Relaxed crystal structures

BaErCuSe3 (Cmcm), relaxed in HSEsol:
{"group": "Cmcm", "cell": {"a": 4.104, "b": 13.814, "c": 10.436}, "sites": [["Ba", "4c", 0, 0.2527, 0.25], ["Er", "4a", 0, 0, 0], ["Cu", "4c", 0, 0.5315, 0.25], ["Se", "4c", 0, 0.9309, 0.25], ["Se", "8f", 0, 0.3662, 0.5593]]}

BaCu2SnSe4 (Ama2), relaxed in HSEsol:
{"group": "Ama2", "cell": {"a": 11.016, "b": 11.175, "c": 6.705}, "sites": [["Ba", "4a", 0, 0, 0], ["Sn", "4b", 0.25, 0.3524, 0.0935], ["Cu", "8c", 0.1287, 0.2185, 0.5944], ["Se", "4b", 0.25, 0.8891, 0.223], ["Se", "4b", 0.25, 0.0605, 0.7477], ["Se", "8c", 0.0709, 0.2462, 0.2499]]}

BaCu2GeSe4 (P3221), relaxed in HSEsol:
{"group": "P3_221", "cell": {"a": 6.466, "c": 16.116}, "sites": [["Ba", "3a", 0.5488, 0, "2/3"], ["Ge", "3b", 0.7145, 0, "1/6"], ["Cu", "6c", 0.3501, 0.4266, 0.7553], ["Se", "6c", 0.0363, 0.5089, 0.7188], ["Se", "6c", 0.6656, 0.7685, 0.8296]]}

BaCu2In2Se5 (P2221), relaxed in HSEsol:
{"group": "P222_1", "cell": {"a": 15.335, "b": 5.729, "c": 5.714}, "sites": [["Ba", "2c", 0, 0.2505, 0.25], ["Cu", "2a", 0.2039, 0, 0], ["In", "2b", 0.7766, 0.5, 0], ["Cu", "2b", 0.4037, 0.5, 0], ["In", "2a", 0.5943, 0, 0], ["Se", "4e", 0.1163, 0.7478, 0.2516], ["Se", "4e", 0.3099, 0.2411, 0.2169], ["Se", "2d", 0.5, 0.7213, 0.25]]}

Tl2BaCu2Se5 (P2221), relaxed in HSEsol:
{"group": "P222_1", "cell": {"a": 15.428, "b": 5.79, "c": 5.768}, "sites": [["Ba", "2c", 0, 0.2535, 0.25], ["Cu", "2a", 0.2012, 0, 0], ["Tl", "2b", 0.776, 0.5, 0], ["Cu", "2b", 0.4026, 0.5, 0], ["Tl", "2a", 0.5946, 0, 0], ["Se", "4e", 0.1141, 0.7524, 0.249], ["Se", "4e", 0.3086, 0.2396, 0.2052], ["Se", "2d", 0.5, 0.7099, 0.25]]}

BaCu2ZrSe4 (P2/c), relaxed in r2SCAN:
{"group": "P2/c", "cell": {"a": 5.763, "b": 5.766, "c": 14.874, "beta": 114.37}, "sites": [["Ba", "2a", 0, 0, 0], ["Zr", "2e", 0, 0.7325, 0.25], ["Cu", "2f", 0.5, 0.7377, 0.25], ["Cu", "2e", 0, 0.2351, 0.25], ["Se", "4g", 0.3627, -0.0048, 0.3552], ["Se", "4g", 0.8527, 0.4852, 0.3556]]}

BaCu2TiSe4 (P2/c), relaxed in HSEsol:
{"group": "P2/c", "cell": {"a": 5.602, "b": 5.614, "c": 14.47, "beta": 114.07}, "sites": [["Ba", "2a", 0, 0, 0], ["Ti", "2e", 0, 0.7349, 0.25], ["Cu", "2f", 0.5, 0.7349, 0.25], ["Cu", "2e", 0, 0.2369, 0.25], ["Se", "4g", 0.351, 0.9812, 0.3555], ["Se", "4g", 0.8676, 0.4976, 0.3556]]}

BaCu2TiSe4 (Ama2), relaxed in HSEsol:
{"group": "Ama2", "cell": {"a": 10.869, "b": 11.127, "c": 6.543}, "sites": [["Ba", "4a", 0, 0, 0], ["Ti", "4b", 0.25, 0.3567, 0.09], ["Cu", "8c", 0.1276, 0.2203, 0.5923], ["Se", "4b", 0.25, 0.8894, 0.2323], ["Se", "4b", 0.25, 0.0542, 0.7269], ["Se", "8c", 0.0782, 0.2549, 0.2339]]}

BaCu2GeSe4 (P2/c), relaxed in r2SCAN:
{"group": "P2/c", "cell": {"a": 5.652, "b": 5.661, "c": 14.803, "beta": 115.37}, "sites": [["Ba", "2a", 0, 0, 0], ["Ge", "2e", 0, 0.7193, 0.25], ["Cu", "2f", 0.5, 0.7563, 0.25], ["Cu", "2e", 0, 0.2938, 0.25], ["Se", "4g", 0.3293, 0.9914, 0.3509], ["Se", "4g", 0.8596, 0.505, 0.363]]}

BaCuScSe3 (Cmcm), relaxed in HSEsol:
{"group": "Cmcm", "cell": {"a": 4.019, "b": 13.742, "c": 10.123}, "sites": [["Ba", "4c", 0, 0.2515, 0.25], ["Sc", "4a", 0, 0, 0], ["Cu", "4c", 0, 0.5322, 0.25], ["Se", "4c", 0, 0.9328, 0.25], ["Se", "8f", 0, 0.3701, 0.5517]]}

BaCu2TiSe4 (Pma2), relaxed in HSEsol:
{"group": "Pma2", "cell": {"a": 13.307, "b": 5.593, "c": 5.603}, "sites": [["Ba", "2c", 0.25, 0.7438, 0.264], ["Ti", "2a", 0, 0, 0.0062], ["Cu", "2b", 0, 0.5, 0.0058], ["Cu", "2a", 0, 0, 0.5076], ["Se", "4d", 0.105, 0.2404, 0.2527], ["Se", "4d", 0.105, 0.756, 0.7683]]}

BaCu2ZrSe4 (Pma2), relaxed in HSEsol:
{"group": "Pma2", "cell": {"a": 13.388, "b": 5.722, "c": 5.728}, "sites": [["Ba", "2c", 0.25, 0.7376, 0.26], ["Zr", "2a", 0, 0, -0.0044], ["Cu", "2b", 0, 0.5, -0.0005], ["Cu", "2a", 0, 0, 0.4983], ["Se", "4d", 0.1058, 0.25, 0.257], ["Se", "4d", 0.1064, 0.7417, 0.749]]}

BaCu2TiSe4 (Ama2), relaxed in HSEsol:
{"group": "Ama2", "cell": {"a": 7.513, "b": 18.495, "c": 5.541}, "sites": [["Ba", "4b", 0.25, 0.8252, 0.25], ["Ti", "4b", 0.25, 0.1118, 0.0082], ["Cu", "4a", 0, 0, -0.0136], ["Cu", "4b", 0.25, 0.112, 0.5088], ["Se", "4b", 0.25, 0.0064, 0.2566], ["Se", "4b", 0.25, 0.2173, 0.2522], ["Se", "8c", 0.9908, 0.1119, 0.7654]]}

BaCu2TiSe4 (Pbcm), relaxed in HSEsol:
{"group": "Pbcm", "cell": {"a": 5.547, "b": 18.539, "c": 7.507}, "sites": [["Ba", "4d", 0.2531, 0.0748, 0.25], ["Ti", "4d", 0.0175, 0.3611, 0.25], ["Cu", "4c", 0.9975, 0.25, 0], ["Cu", "4d", 0.5179, 0.3621, 0.25], ["Se", "4d", 0.2671, 0.2562, 0.25], ["Se", "4d", 0.2611, 0.4667, 0.25], ["Se", "8e", 0.7748, 0.3611, 0.9907]]}
